Relaxed surfaces of Co5Ga6 (Immm)

Miller indices refer to the conventional cell with roughly a = 4.1 Å, b = 5.6 Å, c = 12.2 Å. A slab's termination, or an adsorbate's site, needn't be the most stable one. Unless it was free, the lattice is the bulk crystal's, which may come from another functional.

A (001) slab (20 Co and 24 Ga atoms), relaxed in RPBE:
44
Lattice="5.6949 0 0 0 8.2142 0 0 0 24.4603" pbc="T T F"
Ga 1.427 2.055 6.905
Ga 4.267 2.055 6.905
Ga 1.427 6.162 6.905
Ga 4.267 6.162 6.905
Co 0 0.001 7.117
Co 0 4.108 7.117
Co 2.847 0.001 7.285
Co 2.847 4.108 7.285
Ga 1.333 0.001 9.155
Ga 4.362 0.001 9.155
Co 2.847 2.055 9.185
Ga 1.333 4.108 9.155
Ga 4.362 4.108 9.155
Co 2.847 6.162 9.185
Ga 1.381 2.056 11.149
Ga 4.314 2.056 11.149
Ga 1.381 6.163 11.149
Ga 4.314 6.163 11.149
Co 2.847 0.003 11.155
Co 2.847 4.11 11.155
Co 0 0.002 11.269
Co 0 4.109 11.269
Co 2.847 2.056 13.191
Co 2.847 6.163 13.191
Ga 1.466 0.002 13.311
Ga 4.228 0.002 13.311
Co 0 2.055 13.305
Ga 1.466 4.109 13.311
Ga 4.228 4.109 13.311
Co 0 6.162 13.305
Co 0 0.003 15.275
Ga 1.514 2.056 15.306
Ga 4.18 2.056 15.306
Co 0 4.11 15.275
Ga 1.514 6.164 15.306
Ga 4.18 6.164 15.306
Co 0 2.057 17.175
Co 0 6.164 17.175
Co 2.847 2.057 17.343
Co 2.847 6.164 17.343
Ga 1.42 0.003 17.556
Ga 4.275 0.003 17.556
Ga 1.42 4.11 17.556
Ga 4.275 4.11 17.556

A (001) slab with H added as an adsorbate (20 Co, 24 Ga and 1 H atoms), relaxed in RPBE with the first 30 atoms held:
45
Lattice="5.6949 0 0 0 8.2142 0 0 0 24.4603" pbc="T T F"
Ga 1.427 2.055 5.655
Ga 4.267 2.055 5.655
Ga 1.427 6.162 5.655
Ga 4.267 6.162 5.655
Co 0 0.001 5.867
Co 0 4.108 5.867
Co 2.847 0.001 6.035
Co 2.847 4.108 6.035
Ga 1.333 0.001 7.905
Ga 4.362 0.001 7.905
Co 2.847 2.055 7.935
Ga 1.333 4.108 7.905
Ga 4.362 4.108 7.905
Co 2.847 6.162 7.935
Co 2.847 0.003 9.905
Ga 1.381 2.056 9.899
Ga 4.314 2.056 9.899
Co 2.847 4.11 9.905
Ga 1.381 6.163 9.899
Ga 4.314 6.163 9.899
Co 0 0.002 10.019
Co 0 4.109 10.019
Co 2.847 2.056 11.941
Co 2.847 6.163 11.941
Ga 1.466 0.002 12.061
Ga 4.228 0.002 12.061
Co 0 2.055 12.055
Ga 1.466 4.109 12.061
Ga 4.228 4.109 12.061
Co 0 6.162 12.055
Co 0.002 0.012 14.023
Ga 1.521 2.057 14.047
Co 0.003 4.104 14.023
Ga 4.176 6.164 14.041
Ga 4.185 2.058 14.086
Ga 1.512 6.165 14.05
Co 5.655 6.167 15.908
Co 0.058 2.06 15.957
Co 2.888 6.168 16.099
Co 2.766 2.06 16.164
Ga 1.421 4.191 16.243
Ga 1.421 8.143 16.243
Ga 4.286 0.032 16.337
Ga 4.286 4.088 16.337
H 1.312 2.059 17.078

A (001) slab with OH added as an adsorbate (20 Co, 24 Ga, 1 H and 1 O atoms), relaxed in RPBE with the first 30 atoms held:
46
Lattice="5.6949 0 0 0 8.2142 0 0 0 24.4603" pbc="T T F"
Ga 1.427 2.055 5.655
Ga 4.267 2.055 5.655
Ga 1.427 6.162 5.655
Ga 4.267 6.162 5.655
Co 0 0.001 5.867
Co 0 4.108 5.867
Co 2.847 0.001 6.035
Co 2.847 4.108 6.035
Ga 1.333 0.001 7.905
Ga 4.362 0.001 7.905
Co 2.847 2.055 7.935
Ga 1.333 4.108 7.905
Ga 4.362 4.108 7.905
Co 2.847 6.162 7.935
Co 2.847 0.003 9.905
Ga 1.381 2.056 9.899
Ga 4.314 2.056 9.899
Co 2.847 4.11 9.905
Ga 1.381 6.163 9.899
Ga 4.314 6.163 9.899
Co 0 0.002 10.019
Co 0 4.109 10.019
Co 2.847 2.056 11.941
Co 2.847 6.163 11.941
Ga 1.466 0.002 12.061
Ga 4.228 0.002 12.061
Co 0 2.055 12.055
Ga 1.466 4.109 12.061
Ga 4.228 4.109 12.061
Co 0 6.162 12.055
Co 0.007 4.095 14.038
Ga 1.528 6.154 14.03
Ga 4.19 6.151 14.041
Co 5.682 0.013 14.068
Ga 4.196 2.049 14.066
Ga 1.489 2.072 14.061
Co 0.035 6.242 15.887
Co 2.837 2.149 16.028
Co 5.674 2.199 16.015
Ga 1.511 0.047 16.146
Co 2.86 6.2 16.079
Ga 1.422 4.194 16.316
Ga 4.28 4.218 16.263
Ga 4.284 -0.001 16.38
O 5.258 1.121 17.755
H 4.667 1.655 18.317

A (001) slab with OH added as an adsorbate (20 Co, 24 Ga, 1 H and 1 O atoms), relaxed in RPBE with the first 30 atoms held:
46
Lattice="5.6949 0 0 0 8.2142 0 0 0 24.4603" pbc="T T F"
Ga 1.427 2.055 5.655
Ga 4.267 2.055 5.655
Ga 1.427 6.162 5.655
Ga 4.267 6.162 5.655
Co 0 0.001 5.867
Co 0 4.108 5.867
Co 2.847 0.001 6.035
Co 2.847 4.108 6.035
Ga 1.333 0.001 7.905
Ga 4.362 0.001 7.905
Co 2.847 2.055 7.935
Ga 1.333 4.108 7.905
Ga 4.362 4.108 7.905
Co 2.847 6.162 7.935
Co 2.847 0.003 9.905
Ga 1.381 2.056 9.899
Ga 4.314 2.056 9.899
Co 2.847 4.11 9.905
Ga 1.381 6.163 9.899
Ga 4.314 6.163 9.899
Co 0 0.002 10.019
Co 0 4.109 10.019
Co 2.847 2.056 11.941
Co 2.847 6.163 11.941
Ga 1.466 0.002 12.061
Ga 4.228 0.002 12.061
Co 0 2.055 12.055
Ga 1.466 4.109 12.061
Ga 4.228 4.109 12.061
Co 0 6.162 12.055
Co 0 4.095 14.039
Ga 1.517 6.154 14.033
Ga 4.178 6.154 14.033
Co 0 0.015 14.084
Ga 1.499 2.06 14.056
Ga 4.196 2.06 14.056
Co 0 6.239 15.876
Co 2.847 2.149 16.031
Co 0 2.227 15.98
Co 2.847 6.201 16.078
Ga 1.466 0.042 16.266
Ga 4.229 0.042 16.266
Ga 1.421 4.211 16.297
Ga 4.274 4.211 16.297
O 0 0.919 17.616
H 0 1.367 18.482

A (001) slab with OH added as an adsorbate (20 Co, 24 Ga, 1 H and 1 O atoms), relaxed in RPBE with the first 30 atoms held:
46
Lattice="5.6949 0 0 0 8.2142 0 0 0 24.4603" pbc="T T F"
Ga 1.427 2.055 5.655
Ga 4.267 2.055 5.655
Ga 1.427 6.162 5.655
Ga 4.267 6.162 5.655
Co 0 0.001 5.867
Co 0 4.108 5.867
Co 2.847 0.001 6.035
Co 2.847 4.108 6.035
Ga 1.333 0.001 7.905
Ga 4.362 0.001 7.905
Co 2.847 2.055 7.935
Ga 1.333 4.108 7.905
Ga 4.362 4.108 7.905
Co 2.847 6.162 7.935
Co 2.847 0.003 9.905
Ga 1.381 2.056 9.899
Ga 4.314 2.056 9.899
Co 2.847 4.11 9.905
Ga 1.381 6.163 9.899
Ga 4.314 6.163 9.899
Co 0 0.002 10.019
Co 0 4.109 10.019
Co 2.847 2.056 11.941
Co 2.847 6.163 11.941
Ga 1.466 0.002 12.061
Ga 4.228 0.002 12.061
Co 0 2.055 12.055
Ga 1.466 4.109 12.061
Ga 4.228 4.109 12.061
Co 0 6.162 12.055
Co 0.001 0.029 14.033
Co 0.002 4.082 14.033
Ga 1.517 6.162 14.038
Ga 4.178 6.162 14.037
Ga 1.5 2.057 14.079
Ga 4.2 2.056 14.088
Co 5.692 6.167 15.89
Co 0.012 2.065 16.106
Co 2.839 2.058 16.073
Co 2.849 6.165 16.086
Ga 1.437 4.15 16.232
Ga 4.257 4.149 16.242
Ga 1.441 8.182 16.221
Ga 4.258 8.182 16.244
O 5.506 2.004 18.001
H 0.685 2.008 18.429
